Relaxed structures from a DFT study of Sn on P's site at the antiphase boundary on (110) in GaP (F-43m); after sliding sideways from the ideal structure

They can include metastable forms, forms that only their symmetry keeps from distorting, and reference structures, such as a clean host or a free molecule. Many lattices were held, and may come from another functional. Learned potentials proposed many of the starting structures, and made any amorphous part.

A periodic cell with the fault and a point defect at one site (108 Ga, 107 P and 1 Sn atoms, charge -1), relaxed in r2SCAN:
216
Lattice="0 10.9329 0 -11.5961 0 0 0 0 34.8195" pbc="T T T"
Ga -9.661 2.936 0.92
P -11.593 4.311 0.925
P -7.728 4.31 0.925
P -3.862 4.29 0.919
Ga -5.787 8.425 0.944
Ga -1.939 8.425 0.944
P -11.595 9.782 0.93
P -7.727 9.781 0.93
P -3.863 9.796 0.927
Ga -5.802 2.937 0.955
Ga -1.923 2.937 0.956
Ga -9.661 8.418 0.954
P -9.66 1.594 2.849
Ga -7.707 5.708 2.838
Ga -3.861 5.652 2.843
Ga -0.016 5.708 2.839
Ga -11.584 0.212 2.869
Ga -7.735 0.212 2.869
Ga -3.862 0.209 2.874
P -5.797 1.574 2.899
P -1.926 1.574 2.899
P -5.765 7.043 2.862
P -1.957 7.044 2.862
P -9.659 7.05 2.887
P -7.707 4.366 4.743
P -0.016 4.366 4.743
Ga -9.659 3.04 4.752
Ga -5.806 2.963 4.84
Ga -1.917 2.963 4.84
P -3.861 4.31 4.775
Ga -9.66 8.426 4.842
Ga -5.779 8.395 4.821
Ga -1.944 8.395 4.821
P -7.695 9.739 4.758
P -0.028 9.74 4.757
P -3.862 9.778 4.792
Sn -9.66 1.46 6.739
Ga -3.862 0.098 6.808
P -5.761 1.5 6.754
P -1.963 1.499 6.754
Ga -11.588 5.537 6.8
Ga -7.733 5.537 6.8
Ga -3.862 5.536 6.798
P -9.66 6.967 6.758
P -5.792 6.953 6.767
P -1.932 6.953 6.767
Ga -7.599 10.932 6.789
Ga -0.125 10.932 6.789
Ga -3.863 3.987 8.647
Ga -7.677 9.432 8.64
Ga -0.05 9.432 8.64
Ga -3.863 9.46 8.643
P -5.804 2.584 8.681
P -1.921 2.584 8.681
Ga -11.586 4.028 8.689
Ga -7.736 4.027 8.689
P -5.765 8.009 8.715
P -1.961 8.009 8.715
P -9.661 8.064 8.678
P -9.661 2.697 8.902
Ga -5.803 1.128 10.594
Ga -1.926 1.128 10.594
Ga -9.662 6.615 10.599
Ga -5.767 6.591 10.637
Ga -1.961 6.591 10.638
P -11.588 10.707 10.65
P -7.737 10.707 10.65
Ga -9.663 1.163 10.67
P -3.864 5.206 10.682
P -7.71 5.276 10.694
P -0.018 5.277 10.694
P -3.865 10.708 10.659
P -5.806 2.511 12.546
P -1.926 2.511 12.546
P -9.664 7.996 12.547
P -9.664 2.521 12.615
Ga -11.595 3.89 12.59
Ga -7.733 3.89 12.589
Ga -3.866 3.861 12.594
P -5.79 8 12.559
P -1.942 8.001 12.559
Ga -7.73 9.362 12.572
Ga -3.866 9.371 12.59
Ga -0.001 9.362 12.572
Ga -9.665 1.157 14.531
Ga -5.807 1.157 14.489
Ga -1.928 1.157 14.489
P -7.73 5.263 14.516
P -3.867 5.255 14.508
P -0.004 5.263 14.516
Ga -9.665 6.627 14.483
Ga -5.797 6.627 14.49
Ga -1.937 6.627 14.49
P -7.734 10.721 14.513
P -3.867 10.735 14.516
P 0 10.721 14.513
P -5.802 2.527 16.434
P -1.934 2.527 16.434
Ga -7.733 3.898 16.435
Ga -3.868 3.894 16.429
Ga -0.003 3.897 16.435
P -9.666 7.99 16.434
P -5.798 7.992 16.438
P -1.938 7.992 16.438
Ga -7.733 9.356 16.43
Ga -3.868 9.363 16.43
Ga -0.004 9.356 16.43
P -9.666 2.53 16.462
Ga -9.667 1.161 18.387
Ga -5.803 1.162 18.37
Ga -1.935 1.162 18.37
P -7.733 5.265 18.362
P -3.869 5.261 18.358
P -0.004 5.264 18.362
Ga -9.667 6.628 18.371
Ga -5.8 6.628 18.373
Ga -1.938 6.628 18.373
P -7.734 10.727 18.358
P -3.869 10.73 18.358
P -0.004 10.727 18.358
P -9.667 2.529 20.328
P -5.802 2.528 20.318
P -1.936 2.528 20.318
Ga -7.734 3.895 20.277
Ga -3.869 3.893 20.275
Ga -0.004 3.895 20.277
P -9.667 7.995 20.318
P -5.8 7.995 20.32
P -1.938 7.995 20.32
Ga -7.734 9.361 20.275
Ga -3.869 9.363 20.276
Ga -0.004 9.361 20.275
Ga -5.802 1.144 22.25
Ga -1.936 1.144 22.249
P -7.734 5.252 22.199
P -3.869 5.251 22.197
P -0.004 5.252 22.199
Ga -9.667 6.611 22.249
P -7.734 10.717 22.198
P -3.869 10.719 22.198
P -0.004 10.717 22.198
Ga -9.667 1.143 22.254
Ga -5.801 6.611 22.25
Ga -1.937 6.611 22.25
P -9.667 2.595 24.168
P -5.802 2.595 24.167
P -1.936 2.595 24.167
Ga -7.735 4.013 24.207
Ga -3.869 4.013 24.207
Ga -0.004 4.013 24.207
P -9.667 8.061 24.168
P -5.801 8.061 24.168
P -1.937 8.061 24.168
Ga -7.734 9.479 24.207
Ga -3.869 9.48 24.207
Ga -0.004 9.479 24.207
Ga -7.734 0.089 26.051
Ga -3.869 0.09 26.052
Ga -0.003 0.089 26.052
P -9.667 1.507 26.089
P -5.801 1.508 26.09
P -1.936 1.507 26.09
Ga -7.734 5.556 26.052
Ga -3.869 5.555 26.052
Ga -0.003 5.556 26.052
P -9.667 6.974 26.09
P -5.801 6.974 26.091
P -1.936 6.974 26.091
Ga -9.666 2.958 28.005
Ga -5.801 2.958 28.01
Ga -1.935 2.958 28.01
Ga -9.666 8.425 28.009
Ga -5.8 8.425 28.009
Ga -1.936 8.425 28.009
P -7.733 4.318 28.06
P -3.868 4.317 28.061
P -0.003 4.318 28.06
P -7.733 9.784 28.06
P -3.868 9.786 28.061
P -0.003 9.784 28.06
P -9.665 1.574 29.931
P -5.8 1.576 29.942
P -1.934 1.576 29.942
P -9.665 7.042 29.94
P -5.798 7.042 29.939
P -1.936 7.042 29.939
Ga -7.732 0.208 29.983
Ga -3.867 0.21 29.985
Ga -0.002 0.208 29.983
Ga -7.732 5.678 29.982
Ga -3.867 5.675 29.984
Ga -0.002 5.678 29.982
Ga -9.664 2.945 31.872
Ga -5.8 2.945 31.888
Ga -1.931 2.945 31.888
P -7.731 4.312 31.898
P -3.866 4.309 31.901
P 0 4.312 31.898
Ga -9.664 8.407 31.889
Ga -5.797 8.409 31.887
Ga -1.935 8.409 31.887
P -7.73 9.772 31.899
P -3.866 9.777 31.903
P -0.001 9.772 31.899
Ga -11.593 0.208 33.827
Ga -7.731 0.208 33.827
Ga -3.864 0.221 33.828
P -9.662 1.576 33.796
P -5.801 1.579 33.822
P -1.927 1.579 33.822
Ga -7.728 5.678 33.83
Ga -3.864 5.675 33.832
Ga 0 5.678 33.83
P -9.662 7.046 33.827
P -5.794 7.046 33.823
P -1.934 7.046 33.823

A periodic cell with the fault and a point defect at one site (108 Ga, 107 P and 1 Sn atoms, charge -1), relaxed in r2SCAN:
216
Lattice="0 10.9329 0 -11.5961 0 0 0 0 34.8195" pbc="T T T"
P -7.734 4.306 0.939
P -3.862 4.306 0.939
P 0 4.317 0.875
Ga -9.643 8.436 0.936
Ga -5.798 8.38 0.942
Ga -1.954 8.436 0.936
P -7.701 9.771 0.9
P -3.895 9.771 0.9
P 0 9.777 0.93
Ga -9.668 2.942 0.967
Ga -5.798 2.943 0.966
Ga -1.928 2.941 0.968
Ga -7.715 0.177 2.838
Ga -3.881 0.177 2.838
Ga 0 5.751 2.751
Ga 0 0.211 2.864
P -9.629 1.531 2.88
P -1.968 1.531 2.881
P -5.798 1.566 2.901
Ga -7.744 5.674 2.87
Ga -3.853 5.674 2.87
P -5.798 7.029 2.898
P -9.646 7.085 2.86
P -1.951 7.085 2.86
Ga -5.798 2.975 4.835
P -7.708 4.305 4.786
P -3.889 4.305 4.786
Sn 0 4.326 4.801
Ga -9.664 8.416 4.843
Ga -5.798 8.409 4.843
Ga -1.933 8.416 4.843
P -7.725 9.774 4.786
P -3.872 9.775 4.786
P 0 9.777 4.785
Ga -9.57 2.867 4.854
Ga -2.027 2.867 4.854
Ga -7.698 0.047 6.823
Ga -3.9 0.047 6.823
Ga -0.001 0.077 6.8
P -9.623 1.44 6.788
P -1.974 1.44 6.788
P -5.799 1.504 6.758
Ga -7.748 5.55 6.793
Ga -3.849 5.55 6.794
P -9.658 7.009 6.814
P -5.798 6.954 6.772
P -1.939 7.009 6.814
Ga 0 5.663 6.92
Ga -7.738 4.003 8.638
Ga -3.859 4.002 8.639
P -9.667 2.584 8.681
P -5.799 2.592 8.685
P -1.93 2.584 8.68
Ga -0.001 4.034 8.667
P -5.799 8.019 8.713
P -9.637 8.099 8.731
P -1.961 8.099 8.73
Ga -7.693 9.47 8.681
Ga -3.904 9.469 8.681
Ga 0 9.482 8.66
Ga -9.665 1.153 10.604
Ga -5.799 1.16 10.615
Ga -1.933 1.153 10.604
Ga -9.667 6.607 10.611
Ga -5.799 6.576 10.615
Ga -1.931 6.607 10.61
P -7.741 5.234 10.664
P -3.858 5.235 10.664
P -0.001 5.241 10.704
P -7.724 10.733 10.678
P -3.874 10.733 10.678
P -0.001 10.727 10.671
P -5.799 7.988 12.543
P -9.668 2.525 12.557
P -5.799 2.537 12.557
P -1.931 2.525 12.557
Ga -7.739 3.892 12.588
Ga -3.86 3.892 12.588
Ga -0.002 3.896 12.614
P -9.663 7.994 12.552
P -1.935 7.994 12.552
Ga -7.73 9.361 12.583
Ga -3.869 9.361 12.582
Ga -0.001 9.361 12.581
Ga -9.665 1.157 14.49
Ga -5.8 1.162 14.488
Ga -1.935 1.157 14.49
P -7.734 5.266 14.511
P -3.865 5.266 14.511
P -0.002 5.267 14.533
Ga -9.665 6.632 14.492
Ga -5.8 6.63 14.486
Ga -1.934 6.632 14.492
P -7.73 10.727 14.512
P -3.869 10.726 14.512
P -0.002 10.726 14.512
P -9.665 2.526 16.435
P -5.8 2.528 16.433
P -1.934 2.526 16.435
Ga -7.733 3.896 16.428
Ga -3.866 3.896 16.428
Ga -0.002 3.894 16.441
P -9.664 7.996 16.438
P -5.8 7.993 16.434
P -1.935 7.996 16.438
Ga -7.731 9.362 16.431
Ga -3.868 9.362 16.431
Ga -0.002 9.362 16.431
Ga -9.664 1.161 18.371
Ga -5.8 1.163 18.37
Ga -1.935 1.161 18.371
P -7.733 5.261 18.356
P -3.867 5.261 18.356
P -0.002 5.263 18.364
Ga -9.665 6.628 18.372
Ga -5.8 6.627 18.369
Ga -1.935 6.628 18.372
P -7.731 10.729 18.357
P -3.868 10.729 18.357
P -0.001 10.729 18.357
P -9.664 2.526 20.317
P -5.799 2.527 20.316
P -1.934 2.526 20.317
Ga -7.732 3.893 20.274
Ga -3.866 3.893 20.274
Ga -0.001 3.892 20.278
P -9.664 7.994 20.317
P -5.799 7.992 20.315
P -1.934 7.994 20.317
Ga -7.731 9.36 20.274
Ga -3.868 9.36 20.274
Ga -0.001 9.36 20.274
Ga -9.664 1.142 22.249
Ga -5.799 1.143 22.249
Ga -1.934 1.142 22.249
P -7.732 5.249 22.195
P -3.866 5.25 22.195
P -0.001 5.25 22.195
Ga -9.664 6.609 22.249
Ga -5.799 6.608 22.249
Ga -1.934 6.609 22.249
P -7.731 10.716 22.195
P -3.867 10.716 22.195
P -0.001 10.716 22.196
P -9.664 2.593 24.165
P -5.798 2.594 24.165
P -1.933 2.593 24.165
Ga -7.732 4.012 24.206
Ga -3.865 4.012 24.206
Ga 0 4.011 24.203
P -9.663 8.061 24.164
P -5.799 8.059 24.165
P -1.934 8.061 24.164
Ga -7.73 9.479 24.206
Ga -3.867 9.478 24.206
Ga 0 9.479 24.207
Ga 0 5.557 26.043
Ga -7.73 0.089 26.05
Ga -3.867 0.089 26.05
Ga 0 0.089 26.052
P -9.663 1.506 26.089
P -5.798 1.509 26.089
P -1.933 1.506 26.089
Ga -7.732 5.555 26.052
Ga -3.865 5.555 26.052
P -9.663 6.974 26.087
P -5.798 6.972 26.089
P -1.933 6.974 26.087
Ga -9.663 2.957 28.01
Ga -5.798 2.959 28.01
Ga -1.933 2.957 28.01
P 0 4.316 28.045
Ga -9.662 8.426 28.008
Ga -5.798 8.423 28.01
Ga -1.933 8.426 28.008
P -7.731 4.318 28.06
P -3.864 4.318 28.06
P -7.729 9.784 28.057
P -3.867 9.784 28.057
P 0 9.784 28.059
P -9.662 1.571 29.938
P -5.797 1.577 29.939
P -1.933 1.571 29.938
P -9.664 7.045 29.936
P -5.797 7.041 29.94
P -1.931 7.045 29.936
Ga -7.728 0.207 29.982
Ga -3.867 0.207 29.982
Ga 0.001 0.206 29.986
Ga -7.732 5.678 29.985
Ga -3.863 5.678 29.984
Ga 0.001 5.677 29.963
Ga -9.664 2.938 31.887
Ga -1.931 2.938 31.886
Ga -5.798 2.953 31.884
P -7.736 4.308 31.898
P -3.859 4.308 31.898
P 0.001 4.303 31.864
Ga -9.661 8.409 31.89
Ga -5.798 8.406 31.893
Ga -1.934 8.409 31.89
P -7.728 9.776 31.899
P -3.867 9.776 31.9
P 0.001 9.775 31.905
Ga -7.721 0.224 33.822
Ga -3.874 0.224 33.822
Ga 0 0.214 33.836
P -9.662 1.581 33.827
P -5.798 1.597 33.819
P -1.934 1.581 33.827
Ga -7.738 5.668 33.834
Ga -3.858 5.668 33.834
Ga 0 5.665 33.788
P -9.665 7.043 33.82
P -5.798 7.021 33.816
P -1.93 7.043 33.82

A periodic cell with the fault and a point defect at one site (108 Ga, 107 P and 1 Sn atoms, charge -1), relaxed in r2SCAN:
216
Lattice="0 10.9329 0 -11.5961 0 0 0 0 34.8195" pbc="T T T"
Ga -9.664 3.017 0.863
P -3.866 4.295 0.934
P -7.713 4.352 0.9
P -0.02 4.352 0.901
Ga -5.778 8.377 0.928
Ga -1.954 8.377 0.928
P -7.696 9.722 0.911
P -0.037 9.722 0.911
P -3.866 9.771 0.94
Ga -5.812 2.941 0.965
Ga -1.921 2.941 0.965
Ga -9.664 8.408 0.955
Ga -7.631 0.112 2.861
Ga -0.101 0.112 2.861
Ga -3.866 0.221 2.867
Sn -9.664 1.562 2.92
P -5.775 1.562 2.904
P -1.956 1.562 2.904
Ga -7.729 5.676 2.861
Ga -3.866 5.663 2.862
Ga -0.003 5.676 2.861
P -9.664 7.04 2.901
P -5.79 7.038 2.899
P -1.942 7.037 2.899
Ga -5.81 2.957 4.834
Ga -1.922 2.957 4.835
P -3.866 4.309 4.791
P -7.708 4.368 4.824
P -0.024 4.368 4.824
Ga -9.664 8.424 4.84
P -7.692 9.731 4.812
P -0.039 9.73 4.812
P -3.866 9.772 4.788
Ga -5.78 8.387 4.87
Ga -1.952 8.386 4.87
Ga -9.664 3.048 4.95
Ga -11.584 0.097 6.786
Ga -7.743 0.098 6.786
Ga -3.866 0.086 6.792
P -9.664 1.546 6.806
P -5.801 1.502 6.761
P -1.931 1.502 6.762
Ga -3.866 5.522 6.818
Ga -7.714 5.577 6.825
Ga -0.018 5.577 6.825
P -9.664 6.974 6.775
P -5.774 6.96 6.807
P -1.958 6.96 6.807
Ga -11.593 9.49 8.642
Ga -7.735 9.491 8.642
P -5.807 2.582 8.692
P -1.925 2.582 8.693
Ga -11.588 4.007 8.655
Ga -7.74 4.007 8.655
Ga -3.866 3.983 8.654
P -9.664 8.066 8.695
P -5.791 8.076 8.709
P -1.941 8.076 8.709
Ga -3.866 9.495 8.657
P -9.664 2.583 8.751
Ga -9.664 1.139 10.643
Ga -5.805 1.14 10.609
Ga -1.927 1.14 10.609
Ga -9.664 6.61 10.604
Ga -5.796 6.613 10.61
Ga -1.936 6.613 10.61
P -3.866 5.247 10.659
P -7.728 5.253 10.669
P -0.003 5.253 10.669
P -7.733 10.711 10.673
P -3.866 10.726 10.675
P 0.001 10.71 10.673
P -5.8 2.53 12.547
P -1.932 2.529 12.547
P -9.664 7.99 12.55
P -9.664 2.531 12.57
Ga -7.731 3.898 12.586
Ga -3.866 3.895 12.58
Ga -0.001 3.898 12.586
P -5.795 7.991 12.554
P -1.936 7.991 12.554
Ga -7.73 9.355 12.586
Ga -3.866 9.361 12.585
Ga -0.002 9.355 12.586
Ga -9.664 1.161 14.499
Ga -5.799 1.162 14.486
Ga -1.932 1.162 14.486
P -7.73 5.263 14.513
P -3.865 5.26 14.509
P -0.001 5.263 14.513
Ga -9.663 6.627 14.489
Ga -5.796 6.627 14.491
Ga -1.935 6.627 14.491
P -7.731 10.728 14.51
P -3.865 10.731 14.51
P 0 10.728 14.51
P -9.663 2.527 16.439
P -5.798 2.526 16.431
P -1.932 2.526 16.431
Ga -7.73 3.895 16.43
Ga -3.865 3.893 16.428
Ga 0 3.895 16.43
P -9.663 7.994 16.432
P -5.797 7.994 16.434
P -1.933 7.994 16.434
Ga -7.73 9.361 16.429
Ga -3.865 9.363 16.429
Ga 0 9.361 16.429
Ga -9.663 1.16 18.373
Ga -5.798 1.161 18.369
Ga -1.932 1.161 18.369
P -7.73 5.262 18.355
P -3.865 5.26 18.354
P 0 5.262 18.355
Ga -9.663 6.628 18.369
Ga -5.797 6.627 18.37
Ga -1.933 6.627 18.37
P -7.73 10.727 18.355
P -3.865 10.729 18.354
P 0 10.727 18.355
P -9.663 2.527 20.315
P -5.798 2.526 20.314
P -1.932 2.526 20.314
Ga -7.73 3.893 20.273
Ga -3.865 3.892 20.273
Ga 0 3.893 20.273
P -9.663 7.992 20.314
P -5.797 7.992 20.314
P -1.933 7.992 20.314
Ga -7.73 9.358 20.274
Ga -3.865 9.359 20.273
Ga 0 9.358 20.274
Ga -9.663 1.141 22.246
Ga -5.798 1.141 22.249
Ga -1.932 1.141 22.249
P -7.73 5.249 22.193
P -3.865 5.248 22.193
P 0 5.249 22.193
Ga -9.663 6.608 22.249
Ga -5.797 6.608 22.248
Ga -1.933 6.608 22.248
P -7.73 10.714 22.193
P -3.865 10.715 22.193
P 0 10.714 22.193
P -9.664 2.592 24.156
P -5.799 2.591 24.164
P -1.932 2.592 24.164
Ga -7.731 4.01 24.204
Ga -3.866 4.009 24.205
Ga 0 4.011 24.204
P -9.664 8.059 24.163
P -5.797 8.059 24.162
P -1.934 8.059 24.162
Ga -7.73 9.477 24.206
Ga -3.866 9.479 24.206
Ga -0.001 9.477 24.206
Ga -7.731 5.554 26.049
Ga -0.001 5.554 26.049
Ga -7.731 0.087 26.051
Ga -3.866 0.088 26.052
Ga 0 0.087 26.052
P -9.664 1.506 26.078
P -5.799 1.506 26.088
P -1.932 1.506 26.088
Ga -3.866 5.553 26.05
P -9.664 6.971 26.086
P -5.798 6.971 26.084
P -1.934 6.972 26.084
Ga -9.664 2.959 27.992
Ga -5.801 2.959 28.01
Ga -1.931 2.959 28.01
Ga -9.664 8.419 28.011
Ga -5.797 8.421 28.006
Ga -1.935 8.421 28.007
P -7.732 4.32 28.056
P -3.866 4.317 28.058
P 0 4.32 28.056
P -7.731 9.778 28.056
P -3.866 9.784 28.058
P -0.001 9.778 28.056
P -9.664 1.569 29.906
P -5.805 1.574 29.936
P -1.928 1.574 29.935
P -9.664 7.04 29.942
P -5.797 7.042 29.936
P -1.936 7.042 29.936
Ga -7.733 0.204 29.98
Ga -3.866 0.219 29.978
Ga 0.001 0.204 29.981
Ga -7.73 5.674 29.985
Ga -3.866 5.671 29.986
Ga -0.003 5.674 29.985
Ga -9.664 2.93 31.853
Ga -5.807 2.933 31.891
Ga -1.926 2.933 31.891
P -11.595 4.305 31.897
P -7.734 4.306 31.897
P -3.866 4.283 31.889
Ga -9.664 8.413 31.892
Ga -5.789 8.422 31.878
Ga -1.944 8.422 31.878
P -7.73 9.777 31.902
P -3.866 9.795 31.895
P -0.003 9.777 31.902
Ga -11.591 0.208 33.843
Ga -7.738 0.208 33.843
Ga -3.866 0.212 33.842
P -9.664 1.587 33.78
P -5.803 1.575 33.834
P -1.93 1.575 33.834
Ga -3.867 5.643 33.815
Ga -7.71 5.703 33.813
Ga -0.023 5.702 33.813
P -9.665 7.044 33.821
P -5.768 7.038 33.79
P -1.965 7.037 33.79

A periodic cell with the fault and a point defect at one site (108 Ga, 107 P and 1 Sn atoms, charge -1), relaxed in r2SCAN:
216
Lattice="0 10.9329 0 -11.5961 0 0 0 0 34.8195" pbc="T T T"
Sn -11.594 4.306 0.939
P -7.705 4.296 0.941
P -3.886 4.296 0.941
P -11.594 9.774 0.942
P -7.722 9.767 0.942
P -3.869 9.766 0.942
Ga -9.566 2.851 0.962
Ga -2.025 2.851 0.963
Ga -5.795 2.958 0.959
Ga -9.662 8.405 0.959
Ga -5.796 8.397 0.958
Ga -1.929 8.405 0.959
Ga -11.594 0.208 2.869
Ga -7.709 0.174 2.892
Ga -3.884 0.174 2.893
P -9.625 1.523 2.935
P -1.967 1.523 2.936
P -5.796 1.569 2.906
Ga -7.741 5.674 2.859
Ga -3.851 5.674 2.859
P -5.796 7.029 2.909
P -9.641 7.088 2.947
P -1.952 7.088 2.947
Ga -11.594 5.76 2.971
Ga -9.669 2.96 4.832
Ga -5.797 2.959 4.834
Ga -1.925 2.96 4.832
P -7.732 4.317 4.789
P -3.862 4.317 4.789
P -7.696 9.778 4.831
P -3.897 9.778 4.831
P 0.001 9.785 4.801
P 0.001 4.335 4.85
Ga -5.797 8.389 4.862
Ga -9.639 8.452 4.864
Ga -1.955 8.452 4.864
Ga -7.722 0.103 6.816
Ga -3.874 0.103 6.817
Ga 0 0.094 6.801
P -9.662 1.511 6.769
P -5.798 1.524 6.778
P -1.933 1.511 6.769
Ga -7.741 5.546 6.802
Ga -3.854 5.546 6.802
Ga 0 5.553 6.85
P -5.798 6.946 6.783
P -9.665 6.976 6.778
P -1.931 6.976 6.778
Ga 0 9.48 8.647
P -9.666 2.588 8.7
P -5.798 2.604 8.703
P -1.931 2.588 8.7
Ga -7.739 4.01 8.652
Ga -3.858 4.01 8.652
Ga 0 4.011 8.682
P -9.662 8.062 8.701
P -5.798 8.055 8.694
P -1.935 8.062 8.701
Ga -7.73 9.48 8.652
Ga -3.867 9.48 8.652
Ga -9.665 1.137 10.609
Ga -5.799 1.143 10.608
Ga -1.934 1.137 10.609
Ga -9.665 6.61 10.612
Ga -5.799 6.607 10.607
Ga -1.933 6.61 10.612
P -7.734 5.25 10.666
P -3.865 5.25 10.667
P -0.001 5.25 10.689
P -7.73 10.714 10.67
P -3.869 10.714 10.67
P -0.001 10.712 10.668
P -9.665 2.524 12.548
P -5.8 2.527 12.548
P -1.935 2.524 12.548
P -5.8 7.99 12.548
Ga -7.733 3.892 12.582
Ga -3.866 3.892 12.583
Ga -0.002 3.891 12.597
P -9.665 7.993 12.551
P -1.935 7.993 12.551
Ga -7.731 9.358 12.586
Ga -3.869 9.358 12.587
Ga -0.002 9.358 12.585
Ga -9.665 1.16 14.488
Ga -5.801 1.162 14.488
Ga -1.936 1.16 14.488
P -7.734 5.26 14.507
P -3.868 5.26 14.507
P -0.002 5.262 14.515
Ga -9.666 6.627 14.489
Ga -5.801 6.625 14.488
Ga -1.936 6.627 14.489
P -7.732 10.728 14.509
P -3.869 10.728 14.509
P -0.003 10.728 14.508
P -9.666 2.526 16.43
P -5.801 2.527 16.43
P -1.935 2.526 16.43
Ga -7.734 3.894 16.428
Ga -3.868 3.894 16.428
Ga -0.003 3.894 16.432
P -9.666 7.994 16.43
P -5.801 7.992 16.429
P -1.936 7.994 16.43
Ga -7.733 9.361 16.429
Ga -3.869 9.361 16.429
Ga -0.003 9.361 16.428
Ga -9.666 1.16 18.368
Ga -5.801 1.161 18.368
Ga -1.936 1.16 18.368
P -7.734 5.262 18.351
P -3.868 5.262 18.351
P -0.003 5.263 18.351
Ga -9.666 6.628 18.368
Ga -5.801 6.627 18.369
Ga -1.936 6.628 18.368
P -7.733 10.728 18.351
P -3.869 10.728 18.351
P -0.003 10.728 18.351
P -9.665 2.526 20.31
P -5.8 2.527 20.311
P -1.935 2.526 20.31
Ga -7.733 3.893 20.271
Ga -3.867 3.893 20.271
Ga -0.002 3.892 20.268
P -9.665 7.994 20.31
P -5.8 7.992 20.312
P -1.935 7.993 20.31
Ga -7.732 9.359 20.272
Ga -3.868 9.359 20.272
Ga -0.002 9.36 20.272
Ga -9.664 1.142 22.246
Ga -5.8 1.143 22.246
Ga -1.935 1.142 22.246
P -7.733 5.248 22.191
P -3.866 5.248 22.191
P -0.001 5.249 22.182
Ga -9.665 6.608 22.245
Ga -5.799 6.607 22.247
Ga -1.934 6.608 22.245
P -7.731 10.716 22.189
P -3.868 10.716 22.189
P -0.001 10.716 22.19
P -9.664 2.592 24.16
P -5.799 2.594 24.16
P -1.933 2.592 24.16
Ga -7.732 4.012 24.205
Ga -3.865 4.012 24.205
Ga 0 4.012 24.192
P -9.663 8.061 24.156
P -5.798 8.057 24.16
P -1.934 8.061 24.156
Ga -7.729 9.477 24.201
Ga -3.868 9.477 24.201
Ga 0 9.478 24.203
Ga -7.728 0.087 26.046
Ga -3.868 0.087 26.046
Ga -7.733 5.556 26.05
Ga -3.862 5.557 26.05
Ga 0 5.56 26.026
Ga 0 0.085 26.05
P -9.662 1.501 26.082
P -5.798 1.508 26.084
P -1.933 1.501 26.082
P -9.663 6.976 26.08
P -5.798 6.972 26.084
P -1.932 6.976 26.08
Ga -9.664 2.952 28.005
Ga -5.796 2.967 28.004
Ga -1.93 2.953 28.004
P -11.595 4.313 28.018
Ga -9.661 8.425 28.008
Ga -5.797 8.421 28.01
Ga -1.933 8.425 28.008
P -7.734 4.316 28.053
P -3.859 4.316 28.053
P -11.595 9.785 28.059
P -7.727 9.786 28.054
P -3.866 9.785 28.053
P -9.66 1.579 29.94
P -5.796 1.594 29.933
P -1.932 1.579 29.94
Ga -11.594 5.665 29.939
P -9.662 7.041 29.931
P -5.796 7.018 29.925
P -1.929 7.041 29.931
Ga -11.594 0.214 29.987
Ga -7.719 0.223 29.973
Ga -3.872 0.223 29.973
Ga -7.736 5.666 29.985
Ga -3.855 5.666 29.985
P -11.593 4.318 31.845
Ga -9.666 2.941 31.903
Ga -5.795 2.943 31.901
Ga -1.925 2.941 31.903
P -7.731 4.305 31.908
P -3.86 4.306 31.909
Ga -9.639 8.436 31.87
Ga -5.795 8.377 31.872
Ga -1.951 8.436 31.87
P -11.593 9.777 31.897
P -7.697 9.769 31.868
P -3.893 9.77 31.868
Ga -11.594 5.756 33.722
Ga -11.593 0.21 33.834
Ga -7.709 0.176 33.809
Ga -3.881 0.175 33.809
P -9.624 1.527 33.81
P -1.966 1.527 33.81
P -5.795 1.569 33.835
Ga -7.741 5.674 33.841
Ga -3.85 5.674 33.841
P -5.795 7.031 33.829
P -9.641 7.088 33.792
P -1.949 7.088 33.792
